Relaxed structures from a DFT study of gaseous Mo(O2CH)2; name: bis(formato)molybdenum

They can include metastable forms and fragments. An ion may have rearranged or come apart. Learned potentials proposed many of the starting structures.

The neutral form of Mo(O2CH)2 (2 C, 2 H, 1 Mo and 4 O atoms, quintet), relaxed in ωB97X-D3(BJ):
9
pbc="F F F"
Mo 0 0 0
O 0.658 -0.911 -1.853
C 0.093 -1.992 -1.52
O -0.519 -2.062 -0.416
H 0.133 -2.863 -2.185
O -0.658 0.911 1.852
C -0.093 1.991 1.52
O 0.519 2.062 0.416
H -0.132 2.863 2.186

The cation of Mo(O2CH)2 (2 C, 2 H, 1 Mo and 4 O atoms, charge +1, quartet), relaxed in ωB97X-D3(BJ):
9
pbc="F F F"
Mo 0.126 0.453 -0.587
O -0.172 -1.199 -1.859
C -1.243 -1.445 -1.238
O -1.523 -0.645 -0.268
H -1.907 -2.274 -1.492
O 1.376 0.12 0.948
C 1.205 1.308 1.415
O 0.408 2.043 0.767
H 1.731 1.639 2.314

The anion of Mo(O2CH)2 (2 C, 2 H, 1 Mo and 4 O atoms, charge -1, sextet), relaxed in ωB97X-D3(BJ):
9
pbc="F F F"
Mo 0.058 -0.516 -0.481
O -1.337 -1.708 0.642
C -2.387 -1.096 1.038
O -2.681 0.082 0.835
H -3.083 -1.733 1.627
O 1.449 0.694 -1.588
C 2.37 1.248 -0.895
O 2.547 1.151 0.318
H 3.065 1.878 -1.494
